Relaxed structures from a DFT study of Sb substituting for Si at the Σ11 (113)[1-10] symmetric tilt grain boundary in fluorite CoSi2

They can include metastable forms and reference structures, such as a clean host or a free molecule. Learned potentials proposed many of the starting structures, and made any amorphous part.

A periodic cell (Co60SbSi119), relaxed in r2SCAN with the first 26 atoms held:
180
Lattice="9.3966 6.233 0 -5.638 6.233 0 0 0 24.167" pbc="T T T"
Si -1.751 3.025 0.036
Si 1.753 2.995 0.038
Si 3.632 9.229 0.038
Si 0.128 9.258 0.036
Si -3.774 4.719 1.103
Si 3.744 4.719 1.103
Si 0.012 4.784 1.135
Si 1.891 11.017 1.135
Si -1.89 6.442 1.382
Si 5.627 6.442 1.382
Si 0.009 0.153 1.489
Si 1.889 6.386 1.489
Si 1.903 6.186 22.574
Si 3.783 12.419 22.574
Si -1.891 6.326 22.694
Si 5.626 6.326 22.694
Co -0.003 2.228 22.853
Co 1.876 8.461 22.853
Si -3.765 4.527 23.04
Si 3.752 4.527 23.04
Si -0.001 4.692 23.037
Si 1.878 10.925 23.037
Co -3.831 6.83 24.094
Co 3.687 6.83 24.094
Co 0.06 6.886 24.142
Co 7.578 6.886 24.142
Co -1.873 4.111 2.026
Co 5.644 4.111 2.027
Co 1.869 4.047 2.05
Co 3.749 10.28 2.05
Si 1.883 1.769 2.281
Si -0.002 8.035 2.278
Si 3.761 8.002 2.282
Si 7.517 8.035 2.279
Si -0.013 3.496 3.282
Si 3.767 3.493 3.264
Si 1.868 9.728 3.279
Si 5.649 9.727 3.266
Co -1.874 7.449 3.444
Co 5.642 7.449 3.444
Co -0.001 1.221 3.475
Co 1.875 7.454 3.474
Si -1.876 5.21 4.04
Si 1.874 5.203 4.035
Si 5.638 5.21 4.041
Si 3.761 11.436 4.034
Si -3.751 6.892 4.713
Si -0.006 6.902 4.735
Si 3.764 6.89 4.711
Si 7.512 6.904 4.733
Co -3.753 4.641 5.233
Co -0.003 4.648 5.246
Co 3.754 4.639 5.229
Co 1.881 10.881 5.239
Si -0.001 2.343 5.539
Si -1.873 8.567 5.532
Si 1.872 8.576 5.54
Si 5.643 8.569 5.53
Si -1.881 4.084 6.425
Si 1.877 4.072 6.41
Si 5.635 4.067 6.402
Si 3.762 10.303 6.401
Co 1.885 1.766 6.711
Co 3.755 7.997 6.707
Co 7.519 8.02 6.748
Co -0.003 8.011 6.751
Si -3.755 5.758 7.22
Si 0.005 5.759 7.231
Si 3.738 5.756 7.215
Si 7.533 5.763 7.219
Si 0.007 1.217 7.93
Si 1.882 7.45 7.938
Si -1.884 7.452 7.947
Si 5.631 7.452 7.924
Co 5.629 5.204 8.427
Co -1.877 5.22 8.487
Co 1.872 5.198 8.481
Co 3.774 11.43 8.463
Si 3.759 9.122 8.646
Si -1.877 2.931 8.713
Si 1.895 2.885 8.654
Si -0.013 9.158 8.721
Si 1.815 10.888 9.613
Si -3.675 4.64 9.671
Si 3.832 4.626 9.65
Si -0.074 4.655 9.663
Co 0.042 2.376 9.967
Co -1.903 8.548 10.007
Co 1.897 8.617 9.972
Co 5.612 8.566 9.977
Si 0.007 0.101 10.412
Si 5.653 6.248 10.419
Si 1.834 6.333 10.443
Si -1.864 6.182 10.594
Co 1.871 4.032 10.744
Co 3.771 10.272 10.737
Si 1.881 1.583 10.947
Si 3.748 7.83 10.907
Si 7.533 7.986 10.905
Si 0.009 8.002 10.959
Co 7.659 5.721 11.793
Co 3.602 5.646 11.876
Co -3.818 5.604 12.042
Co 0.065 5.653 12
Si 0.128 3.271 12.109
Si 3.587 3.253 12.126
Si 2.019 9.542 12.116
Si 5.523 9.483 12.092
Si 7.581 7.859 13.138
Si 1.857 1.445 13.214
Si 0.012 7.744 13.183
Si 3.704 7.774 13.174
Sb 5.662 5.909 13.345
Si -1.871 6.029 13.45
Si 3.715 12.32 13.548
Si 1.89 6.084 13.559
Co 0.02 2.216 14.139
Co -1.894 8.35 14.119
Co 1.879 8.427 14.147
Co 5.634 8.39 14.094
Si -3.758 4.455 14.363
Si -0.001 4.49 14.371
Si 3.709 4.316 14.571
Si 1.924 10.569 14.636
Si 1.869 2.731 15.395
Si -1.89 2.752 15.364
Si -0.019 8.933 15.392
Si 3.8 8.966 15.391
Co -1.886 5.031 15.533
Co 1.872 5.032 15.583
Co 5.628 4.983 15.639
Co 3.779 11.272 15.579
Si 0.002 1.056 16.137
Si 1.88 7.276 16.148
Si -1.887 7.263 16.152
Si 5.64 7.28 16.164
Si -3.745 5.586 16.843
Si -0.015 5.585 16.816
Si 3.753 5.594 16.883
Si 7.523 5.611 16.865
Co 7.52 7.854 17.341
Co 1.882 1.606 17.36
Co -0.005 7.827 17.357
Co 3.76 7.848 17.358
Si -1.886 3.924 17.637
Si 1.879 3.909 17.659
Si 5.63 3.892 17.686
Si 3.77 10.149 17.659
Si 0 2.187 18.525
Si -1.879 8.408 18.543
Si 1.877 8.415 18.528
Si 5.644 8.415 18.537
Co -0.004 4.495 18.82
Co 1.885 10.725 18.833
Co -3.754 4.48 18.86
Co 3.754 4.473 18.874
Si -3.767 6.736 19.349
Si 3.751 6.735 19.349
Si 7.525 6.741 19.343
Si 0.006 6.735 19.354
Si -1.873 5.051 20.049
Si 1.869 5.052 20.048
Si 3.758 11.286 20.048
Si 5.644 5.052 20.053
Co -0.001 1.068 20.597
Co -1.879 7.285 20.602
Co 1.879 7.298 20.6
Co 5.642 7.289 20.596
Si 3.762 3.339 20.84
Si -0.009 3.383 20.767
Si 1.873 9.613 20.773
Si 5.645 9.578 20.832
Si 1.95 1.623 21.771
Si -0.08 7.877 21.788
Si 3.832 7.856 21.769
Si 7.438 7.877 21.79
Co 1.849 3.907 22.086
Co -1.855 3.958 22.099
Co 5.662 3.958 22.101
Co 3.731 10.14 22.086

A periodic cell (Co60SbSi119), relaxed in r2SCAN with the first 26 atoms held:
180
Lattice="9.3966 6.233 0 -5.638 6.233 0 0 0 24.167" pbc="T T T"
Si -1.751 3.025 0.036
Si 1.753 2.995 0.038
Si 3.632 9.229 0.038
Si 0.128 9.258 0.036
Si -3.774 4.719 1.103
Si 3.744 4.719 1.103
Si 0.012 4.784 1.135
Si 1.891 11.017 1.135
Si -1.89 6.442 1.382
Si 5.627 6.442 1.382
Si 0.009 0.153 1.489
Si 1.889 6.386 1.489
Si 1.903 6.186 22.574
Si 3.783 12.419 22.574
Si -1.891 6.326 22.694
Si 5.626 6.326 22.694
Co -0.003 2.228 22.853
Co 1.876 8.461 22.853
Si -3.765 4.527 23.04
Si 3.752 4.527 23.04
Si -0.001 4.692 23.037
Si 1.878 10.925 23.037
Co -3.831 6.83 24.094
Co 3.687 6.83 24.094
Co 0.06 6.886 24.142
Co 7.578 6.886 24.142
Co 1.868 4.044 2.049
Co -1.873 4.108 2.026
Co 5.644 4.108 2.025
Co 3.75 10.278 2.049
Si 1.88 1.766 2.282
Si -0.001 8.032 2.28
Si 3.762 8 2.283
Si 7.515 8.032 2.279
Si -0.014 3.488 3.28
Si 3.766 3.483 3.259
Si 1.868 9.718 3.275
Si 5.648 9.722 3.267
Co -1.877 7.44 3.441
Co 5.643 7.444 3.449
Co -0.005 1.214 3.477
Co 1.878 7.445 3.474
Si -1.879 5.201 4.042
Si 1.871 5.193 4.035
Si 5.639 5.201 4.039
Si 3.762 11.426 4.036
Si -3.755 6.88 4.71
Si -0.008 6.886 4.723
Si 3.765 6.879 4.71
Si 7.511 6.893 4.734
Co -3.753 4.631 5.238
Co -0.009 4.633 5.245
Co 3.753 4.624 5.224
Co 1.881 10.864 5.235
Si -0.007 2.33 5.544
Si -1.878 8.551 5.529
Si 1.873 8.56 5.539
Si 5.645 8.559 5.538
Si 1.871 4.05 6.403
Si 5.633 4.039 6.387
Si -1.884 4.066 6.435
Si 3.765 10.29 6.407
Co 1.878 1.747 6.71
Co -0.007 7.981 6.739
Co 3.758 7.986 6.715
Co 7.517 8.006 6.761
Si -3.755 5.739 7.229
Si -0.008 5.732 7.234
Si 3.742 5.746 7.191
Si 7.536 5.756 7.189
Si 0.004 1.2 7.945
Si -1.894 7.412 7.936
Si 1.882 7.413 7.928
Si 5.634 7.43 7.929
Co 5.635 5.141 8.418
Co -1.885 5.187 8.508
Co 1.859 5.171 8.473
Co 3.781 11.42 8.479
Si 1.864 2.844 8.661
Si -1.888 2.904 8.733
Si -0.014 9.074 8.706
Si 3.792 9.082 8.667
Si 3.759 4.463 9.441
Si 1.886 10.705 9.392
Si -3.692 4.627 9.705
Si -0.064 4.635 9.677
Co 0.038 2.353 9.995
Co -1.911 8.499 9.996
Co 1.901 8.553 9.973
Co 5.609 8.565 10.03
Si -0.061 0.077 10.508
Si 1.873 6.291 10.495
Si -1.867 6.15 10.62
Sb 5.662 6.037 10.722
Co 1.911 4.045 10.769
Co 3.721 10.292 10.773
Si 1.875 1.549 10.95
Si 3.714 7.875 11.003
Si 0.003 7.956 10.961
Si 7.561 8.094 11.01
Co 0.072 5.673 12.017
Si 3.605 3.23 12.139
Si 0.153 3.29 12.136
Co -3.823 5.624 12.067
Si 5.491 9.507 12.143
Si 2.002 9.512 12.153
Co 3.63 5.604 12.259
Co 7.662 5.66 12.255
Si 1.872 1.496 13.224
Si 0.017 7.793 13.197
Si 7.538 7.792 13.232
Si 3.736 7.726 13.263
Si -1.868 6.056 13.474
Si 1.844 6.13 13.643
Si 5.646 6.107 13.655
Si 3.783 12.373 13.658
Co -1.884 8.376 14.133
Co 5.626 8.426 14.142
Co 0.025 2.245 14.162
Co 1.878 8.459 14.174
Si -3.758 4.488 14.402
Si 0 4.514 14.397
Si 3.755 4.457 14.418
Si 1.887 10.738 14.428
Si -1.882 2.787 15.381
Si 1.903 2.777 15.398
Si -0.017 9.008 15.386
Si 3.762 9.02 15.404
Co 1.875 5.049 15.618
Co 5.63 5.042 15.622
Co -1.88 5.064 15.553
Co 3.776 11.291 15.627
Si 0.005 1.08 16.151
Si -1.879 7.3 16.16
Si 1.881 7.303 16.159
Si 5.635 7.299 16.158
Si -0.012 5.614 16.836
Si 7.519 5.618 16.843
Si -3.74 5.606 16.863
Si 3.756 5.602 16.868
Co 7.517 7.871 17.347
Co 1.885 1.626 17.365
Co -0.002 7.86 17.359
Co 3.761 7.859 17.365
Si -1.884 3.942 17.649
Si 1.884 3.925 17.67
Si 5.632 3.925 17.676
Si 3.768 10.16 17.673
Si 0 2.201 18.53
Si -1.875 8.427 18.545
Si 1.879 8.434 18.532
Si 5.643 8.427 18.543
Co -0.004 4.508 18.829
Co 1.883 10.741 18.835
Co -3.75 4.49 18.872
Co 3.756 4.488 18.878
Si -3.765 6.746 19.35
Si 0.007 6.749 19.348
Si 3.752 6.745 19.35
Si 7.525 6.753 19.34
Si -1.871 5.06 20.057
Si 1.871 5.059 20.051
Si 5.645 5.06 20.055
Si 3.758 11.293 20.051
Co 0 1.073 20.597
Co -1.877 7.294 20.601
Co 1.88 7.306 20.599
Co 5.642 7.295 20.599
Si 3.764 3.347 20.84
Si -0.008 3.388 20.77
Si 1.873 9.621 20.772
Si 5.645 9.582 20.836
Si 1.952 1.625 21.774
Si -0.08 7.88 21.792
Si 3.832 7.858 21.773
Si 7.438 7.88 21.791
Co 1.849 3.908 22.087
Co -1.854 3.959 22.102
Co 5.663 3.96 22.101
Co 3.73 10.141 22.087

A slab (Co60SbSi119, net moment 1.2 μB), relaxed in r2SCAN with the first 26 atoms held:
180
Lattice="9.3966 6.233 0 -5.638 6.233 0 0 0 36.9" pbc="T T F"
Si 1.898 6.158 16.86
Si 3.777 12.391 16.86
Si -1.894 6.297 16.988
Si 5.623 6.297 16.988
Co -0.006 2.196 17.152
Co 1.874 8.429 17.152
Si -3.769 4.502 17.34
Si 3.748 4.502 17.34
Si -0.004 4.662 17.339
Si 1.875 10.895 17.339
Co -3.834 6.801 18.39
Co 3.683 6.801 18.39
Co 0.057 6.857 18.439
Co 7.574 6.857 18.439
Si -1.757 2.994 18.504
Si 1.75 2.966 18.503
Si 0.123 9.226 18.504
Si 3.63 9.199 18.503
Si -3.775 4.689 19.567
Si 3.742 4.689 19.567
Si 0.009 4.753 19.599
Si 1.889 10.986 19.599
Si -1.894 6.41 19.857
Si 5.624 6.41 19.857
Si 0.006 0.122 19.954
Si 1.886 6.355 19.954
Sb 1.839 9.45 6.037
Si -0.064 3.266 6.501
Co 0.017 5.54 6.841
Co 7.584 5.609 6.876
Si 7.627 7.893 7.25
Si 1.728 1.732 7.271
Si 0.062 7.811 7.262
Si 3.675 7.842 7.313
Si 1.901 6.167 7.944
Si -1.819 6.112 7.972
Si -5.588 6.235 7.992
Si 5.745 6.151 7.976
Co -1.928 8.353 8.257
Co 5.61 8.374 8.273
Co 1.872 8.449 8.509
Co -0.012 2.234 8.643
Si -3.771 4.383 8.714
Si 3.736 4.365 8.702
Si 0.015 4.465 8.784
Si 1.91 10.682 8.781
Si -1.97 2.727 9.609
Si 1.935 2.739 9.637
Si -0.063 8.948 9.573
Si 3.786 8.966 9.615
Co -1.917 5.004 9.933
Co 1.918 5.015 9.944
Co 5.593 4.996 9.891
Co 3.8 11.232 9.947
Si -1.891 7.276 10.34
Si 5.62 7.272 10.345
Si 1.872 7.268 10.407
Si -0.006 0.985 10.475
Si -0.007 5.578 11.123
Si 7.498 5.564 11.116
Si -3.75 5.571 11.184
Si 3.768 5.573 11.169
Co 1.9 1.593 11.623
Co -0.027 7.823 11.591
Co 3.77 7.823 11.608
Co 7.479 7.81 11.609
Si 5.625 3.873 11.948
Si -1.896 3.867 11.969
Si 1.892 3.883 11.967
Si 3.765 10.107 11.965
Si -0.013 2.161 12.8
Si -1.875 8.396 12.829
Si 1.867 8.393 12.79
Si 5.627 8.394 12.832
Co -0.005 4.467 13.113
Co 1.871 10.702 13.114
Co -3.764 4.449 13.18
Co 3.763 4.453 13.172
Si -3.766 6.712 13.625
Si 0.002 6.719 13.606
Si 3.749 6.716 13.615
Si 7.516 6.714 13.621
Si -1.876 5.025 14.346
Si 1.869 5.029 14.334
Si 5.641 5.025 14.346
Si 3.742 11.258 14.341
Co -0.007 1.047 14.877
Co -1.878 7.262 14.884
Co 1.873 7.281 14.875
Co 5.635 7.261 14.886
Si 3.764 3.315 15.134
Si -0.012 3.357 15.061
Si 5.64 9.546 15.137
Si 1.869 9.589 15.058
Si 1.947 1.595 16.058
Si -0.081 7.849 16.075
Si 3.824 7.828 16.057
Si 7.435 7.85 16.076
Co -1.856 3.929 16.399
Co 1.845 3.881 16.378
Co 5.661 3.929 16.4
Co 3.724 10.112 16.382
Co 1.869 4.016 20.518
Co -1.876 4.078 20.499
Co 5.641 4.079 20.499
Co 3.748 10.249 20.518
Si 1.878 1.738 20.76
Si -0.006 8 20.758
Si 3.758 7.971 20.759
Si 7.511 7.999 20.758
Si -0.013 3.453 21.745
Si 3.764 3.459 21.744
Si 1.866 9.687 21.745
Si 5.644 9.692 21.745
Co -0.004 1.18 21.95
Co -1.881 7.415 21.93
Co 1.876 7.413 21.949
Co 5.636 7.415 21.93
Si -1.888 5.171 22.521
Si 1.877 5.164 22.509
Si 5.63 5.171 22.52
Si 3.756 11.397 22.509
Si -3.757 6.849 23.203
Si 3.76 6.849 23.203
Si -0.007 6.862 23.221
Si 7.511 6.861 23.221
Co -3.765 4.593 23.724
Co -0.001 4.602 23.704
Co 3.752 4.593 23.724
Co 1.878 10.835 23.704
Si -0.01 2.302 24.013
Si -1.891 8.521 24.03
Si 1.869 8.535 24.013
Si 5.626 8.521 24.03
Si -1.874 4.028 24.89
Si 1.869 4.009 24.887
Si 5.643 4.028 24.89
Si 3.748 10.243 24.887
Co 1.843 1.705 25.224
Co 3.723 7.938 25.224
Co 0.012 7.976 25.238
Co 7.529 7.976 25.238
Si -3.77 5.705 25.711
Si 0.032 5.729 25.675
Si 3.747 5.705 25.711
Si 7.55 5.729 25.675
Si -1.886 7.408 26.418
Si 5.631 7.408 26.418
Si -0.024 1.167 26.505
Si 1.855 7.4 26.505
Co 1.841 5.126 26.946
Co -1.815 5.177 26.904
Co 5.702 5.177 26.904
Co 3.721 11.359 26.946
Si 1.808 2.824 27.175
Si -1.876 2.875 27.232
Si 0.003 9.108 27.232
Si 3.687 9.057 27.176
Si -3.681 4.613 28.012
Si 3.836 4.613 28.012
Si -0.068 4.551 28.167
Si 1.812 10.784 28.167
Co -1.944 8.599 28.337
Co 5.573 8.599 28.337
Co -0.043 2.299 28.575
Co 1.836 8.532 28.575
Si 0.011 0.061 28.933
Si -1.862 6.331 28.938
Si 1.89 6.294 28.933
Si 5.655 6.331 28.938
Co 1.912 3.968 29.228
Co 3.792 10.201 29.229
Si -0.124 8.047 29.569
Si 7.393 8.047 29.569
Si 1.911 1.695 29.651
Si 3.79 7.928 29.651
Co -3.761 5.687 29.964
Co 3.756 5.687 29.964
Si 3.921 3.505 30.415
Si 5.801 9.738 30.415

A slab (Co60SbSi119, net moment 1.3 μB), relaxed in r2SCAN with the first 26 atoms held:
180
Lattice="9.3966 6.233 0 -5.638 6.233 0 0 0 36.9" pbc="T T F"
Si 1.898 6.158 16.86
Si 3.777 12.391 16.86
Si -1.894 6.297 16.988
Si 5.623 6.297 16.988
Co -0.006 2.196 17.152
Co 1.874 8.429 17.152
Si -3.769 4.502 17.34
Si 3.748 4.502 17.34
Si -0.004 4.662 17.339
Si 1.875 10.895 17.339
Co -3.834 6.801 18.39
Co 3.683 6.801 18.39
Co 0.057 6.857 18.439
Co 7.574 6.857 18.439
Si -1.757 2.994 18.504
Si 1.75 2.966 18.503
Si 0.123 9.226 18.504
Si 3.63 9.199 18.503
Si -3.775 4.689 19.567
Si 3.742 4.689 19.567
Si 0.009 4.753 19.599
Si 1.889 10.986 19.599
Si -1.894 6.41 19.857
Si 5.624 6.41 19.857
Si 0.006 0.122 19.954
Si 1.886 6.355 19.954
Si -0.046 3.308 6.502
Si 1.834 9.541 6.502
Co 0.043 5.592 6.836
Co 7.56 5.592 6.836
Si 0.108 7.9 7.226
Si 7.625 7.9 7.226
Si 1.733 1.738 7.258
Si 3.613 7.971 7.258
Si -1.783 6.137 7.972
Si 5.734 6.137 7.972
Si -5.604 6.227 7.971
Si 1.913 6.227 7.971
Co -1.922 8.365 8.243
Co 5.595 8.365 8.243
Co -0.018 2.237 8.615
Co 1.861 8.47 8.614
Si -3.781 4.382 8.699
Si 3.736 4.382 8.698
Si 0.026 4.477 8.771
Si 1.906 10.71 8.771
Si -1.976 2.722 9.588
Si 1.93 2.734 9.623
Si -0.096 8.955 9.588
Si 3.81 8.967 9.623
Co -1.923 5.003 9.905
Co 1.917 5.003 9.946
Co 5.594 5.003 9.905
Co 3.797 11.236 9.946
Si -1.897 7.275 10.334
Si 5.621 7.275 10.334
Si -0.006 0.995 10.457
Si 1.873 7.229 10.457
Si -0.017 5.571 11.12
Si 7.501 5.571 11.12
Si -3.75 5.572 11.176
Si 3.768 5.572 11.176
Co 1.9 1.593 11.616
Co -0.039 7.818 11.599
Co 3.779 7.826 11.616
Co 7.478 7.818 11.598
Si -1.896 3.873 11.955
Si 1.89 3.88 11.966
Si 5.622 3.873 11.955
Si 3.769 10.113 11.966
Si -0.014 2.16 12.794
Si -1.883 8.397 12.834
Si 1.866 8.393 12.794
Si 5.634 8.397 12.834
Co -0.008 4.466 13.11
Co 1.871 10.7 13.11
Co -3.758 4.452 13.177
Co 3.759 4.452 13.177
Si -3.767 6.714 13.621
Si 0 6.715 13.613
Si 3.751 6.714 13.621
Si 7.517 6.715 13.613
Si -1.875 5.024 14.346
Si 1.865 5.026 14.338
Si 5.642 5.024 14.346
Si 3.744 11.259 14.338
Co -0.007 1.048 14.874
Co -1.88 7.261 14.885
Co 1.873 7.281 14.874
Co 5.637 7.261 14.885
Si 3.762 3.315 15.136
Si -0.011 3.357 15.059
Si 5.642 9.548 15.136
Si 1.869 9.59 15.059
Si 1.945 1.595 16.057
Si 3.825 7.828 16.057
Si -0.081 7.85 16.076
Si 7.436 7.85 16.075
Co -1.856 3.929 16.399
Co 1.845 3.879 16.38
Co 5.661 3.929 16.399
Co 3.724 10.113 16.38
Co 1.869 4.015 20.517
Co -1.876 4.079 20.499
Co 5.641 4.078 20.498
Co 3.748 10.249 20.518
Si 1.879 1.737 20.759
Si -0.007 8 20.757
Si 3.757 7.971 20.76
Si 7.513 8 20.759
Si -0.012 3.45 21.744
Si 3.765 3.458 21.744
Si 1.865 9.688 21.748
Si 5.644 9.691 21.742
Co -1.882 7.414 21.929
Co 5.637 7.414 21.93
Co -0.002 1.179 21.951
Co 1.873 7.414 21.951
Si -1.888 5.172 22.524
Si 1.878 5.164 22.509
Si 5.631 5.171 22.519
Si 3.754 11.395 22.512
Si 3.759 6.847 23.198
Si -3.755 6.851 23.21
Si -0.009 6.864 23.226
Si 7.512 6.86 23.219
Co -3.764 4.592 23.722
Co 0 4.599 23.699
Co 3.755 4.594 23.72
Co 1.874 10.835 23.71
Si -0.002 2.299 24.017
Si -1.893 8.521 24.028
Si 1.863 8.534 24.015
Si 5.63 8.521 24.027
Si -1.873 4.024 24.887
Si 1.87 4.007 24.881
Si 5.64 4.032 24.898
Si 3.749 10.242 24.883
Co 1.854 1.705 25.237
Co 3.726 7.936 25.215
Co -0.001 7.983 25.244
Co 7.533 7.97 25.236
Si -3.769 5.704 25.708
Si 0.026 5.731 25.669
Si 3.747 5.704 25.707
Si 7.546 5.724 25.684
Si 5.634 7.408 26.412
Si -0.019 1.165 26.507
Si -1.884 7.424 26.454
Si 1.854 7.4 26.483
Co 1.837 5.125 26.927
Co -1.819 5.178 26.9
Co 5.696 5.18 26.929
Co 3.726 11.356 26.945
Si 1.822 2.819 27.186
Si -1.87 2.872 27.229
Si 0.004 9.117 27.237
Si 3.7 9.057 27.161
Si -3.682 4.611 28.009
Si 3.815 4.602 27.994
Si -0.067 4.543 28.151
Si 1.824 10.778 28.157
Co 5.58 8.6 28.331
Co -1.923 8.605 28.398
Co 1.852 8.527 28.548
Co -0.036 2.291 28.577
Si 0.002 0.051 28.937
Si -1.875 6.301 28.935
Si 1.903 6.295 28.906
Si 5.671 6.341 28.948
Co 1.897 3.984 29.209
Co 3.797 10.182 29.229
Si -0.08 7.949 29.499
Si 3.788 7.902 29.61
Si 7.399 8.048 29.571
Si 1.911 1.686 29.677
Co -3.771 5.675 29.966
Co 3.771 5.669 29.951
Si 5.808 9.732 30.415
Sb 3.844 3.367 30.942

A slab (Co60SbSi119, net moment 1.2 μB), relaxed in r2SCAN with the first 26 atoms held:
180
Lattice="9.3966 6.233 0 -5.638 6.233 0 0 0 36.9" pbc="T T F"
Si 1.898 6.158 16.86
Si 3.777 12.391 16.86
Si -1.894 6.297 16.988
Si 5.623 6.297 16.988
Co -0.006 2.196 17.152
Co 1.874 8.429 17.152
Si -3.769 4.502 17.34
Si 3.748 4.502 17.34
Si -0.004 4.662 17.339
Si 1.875 10.895 17.339
Co -3.834 6.801 18.39
Co 3.683 6.801 18.39
Co 0.057 6.857 18.439
Co 7.574 6.857 18.439
Si -1.757 2.994 18.504
Si 1.75 2.966 18.503
Si 0.123 9.226 18.504
Si 3.63 9.199 18.503
Si -3.775 4.689 19.567
Si 3.742 4.689 19.567
Si 0.009 4.753 19.599
Si 1.889 10.986 19.599
Si -1.894 6.41 19.857
Si 5.624 6.41 19.857
Si 0.006 0.122 19.954
Si 1.886 6.355 19.954
Si -0.27 3.399 6.496
Si 1.812 9.53 6.494
Sb 1.773 1.556 6.677
Co 0.027 5.622 6.84
Co 7.493 5.578 6.817
Si 0.095 7.913 7.239
Si 7.56 7.887 7.192
Si 3.609 7.983 7.276
Si -1.757 6.131 8.019
Si 5.683 6.123 7.981
Si 1.901 6.229 7.978
Si 9.324 6.233 7.967
Co -1.931 8.372 8.284
Co 5.595 8.363 8.261
Co 0.008 2.232 8.497
Co 1.852 8.472 8.619
Si -3.75 4.357 8.741
Si 3.74 4.383 8.703
Si 0.03 4.464 8.782
Si 1.885 10.706 8.766
Si -1.911 2.709 9.575
Si 1.899 2.727 9.622
Si -0.107 8.954 9.601
Si 3.801 8.973 9.626
Co -1.91 4.997 9.932
Co 1.919 5.003 9.939
Co 5.597 5.006 9.925
Co 3.805 11.255 9.906
Si 5.628 7.28 10.341
Si 0.001 1.04 10.41
Si -1.898 7.276 10.352
Si 1.871 7.229 10.46
Si -0.009 5.568 11.13
Si 7.513 5.574 11.114
Si -3.754 5.572 11.176
Si 3.765 5.573 11.18
Co 1.892 1.59 11.617
Co -0.033 7.813 11.61
Co 3.776 7.833 11.614
Co 7.488 7.816 11.592
Si -1.893 3.867 11.962
Si 1.888 3.875 11.959
Si 5.62 3.869 11.961
Si 3.771 10.123 11.952
Si -0.014 2.16 12.789
Si -1.886 8.397 12.832
Si 1.868 8.394 12.798
Si 5.64 8.393 12.828
Co -0.005 4.465 13.12
Co 1.876 10.701 13.104
Co -3.761 4.449 13.175
Co 3.755 4.453 13.18
Si -3.768 6.712 13.62
Si 0 6.713 13.621
Si 3.752 6.716 13.619
Si 7.518 6.717 13.608
Si -1.877 5.023 14.345
Si 1.866 5.026 14.343
Si 5.644 5.024 14.343
Si 3.744 11.259 14.336
Co -0.007 1.046 14.874
Co -1.882 7.261 14.886
Co 1.875 7.281 14.875
Co 5.639 7.26 14.884
Si 3.762 3.315 15.136
Si -0.011 3.355 15.062
Si 5.642 9.546 15.135
Si 1.868 9.592 15.057
Si 1.945 1.594 16.058
Si 3.826 7.828 16.058
Si 7.436 7.85 16.074
Si -0.081 7.85 16.075
Co -1.857 3.929 16.4
Co 1.845 3.879 16.382
Co 5.662 3.929 16.398
Co 3.724 10.114 16.38
Co 1.869 4.016 20.518
Co -1.877 4.079 20.499
Co 5.641 4.079 20.499
Co 3.748 10.249 20.518
Si 1.878 1.738 20.759
Si -0.006 8 20.758
Si 3.758 7.971 20.759
Si 7.512 8 20.758
Si -0.013 3.454 21.746
Si 3.764 3.459 21.745
Si 1.866 9.686 21.745
Si 5.643 9.692 21.745
Co -0.004 1.18 21.95
Co -1.882 7.415 21.93
Co 1.876 7.413 21.95
Co 5.636 7.415 21.93
Si -1.888 5.171 22.521
Si 1.877 5.164 22.509
Si 5.63 5.171 22.52
Si 3.756 11.397 22.509
Si -3.758 6.849 23.203
Si 3.76 6.849 23.203
Si -0.007 6.862 23.221
Si 7.511 6.862 23.221
Co -3.765 4.593 23.724
Co -0.001 4.602 23.704
Co 3.752 4.593 23.724
Co 1.878 10.835 23.704
Si -0.01 2.302 24.013
Si -1.891 8.521 24.03
Si 1.869 8.535 24.013
Si 5.626 8.521 24.03
Si -1.874 4.028 24.89
Si 1.869 4.01 24.887
Si 5.643 4.028 24.89
Si 3.748 10.243 24.887
Co 1.843 1.705 25.225
Co 3.723 7.938 25.225
Co 0.012 7.976 25.238
Co 7.529 7.976 25.238
Si -3.77 5.706 25.711
Si 0.033 5.729 25.675
Si 3.747 5.706 25.711
Si 7.55 5.729 25.675
Si -1.886 7.408 26.418
Si 5.631 7.408 26.418
Si -0.024 1.167 26.505
Si 1.855 7.401 26.505
Co 1.842 5.126 26.947
Co -1.815 5.177 26.904
Co 5.702 5.177 26.904
Co 3.721 11.359 26.946
Si 1.808 2.825 27.176
Si -1.876 2.876 27.232
Si 0.004 9.109 27.232
Si 3.688 9.058 27.176
Si -3.681 4.613 28.012
Si 3.836 4.613 28.012
Si -0.068 4.551 28.167
Si 1.812 10.784 28.167
Co -1.944 8.6 28.337
Co 5.573 8.6 28.338
Co -0.043 2.3 28.575
Co 1.837 8.533 28.575
Si 0.01 0.061 28.933
Si -1.862 6.332 28.938
Si 1.89 6.294 28.933
Si 5.655 6.331 28.938
Co 1.912 3.968 29.23
Co 3.792 10.201 29.23
Si -0.124 8.047 29.569
Si 7.393 8.047 29.569
Si 1.911 1.695 29.65
Si 3.79 7.928 29.65
Co -3.762 5.688 29.964
Co 3.756 5.688 29.964
Si 3.923 3.506 30.415
Si 5.802 9.739 30.415
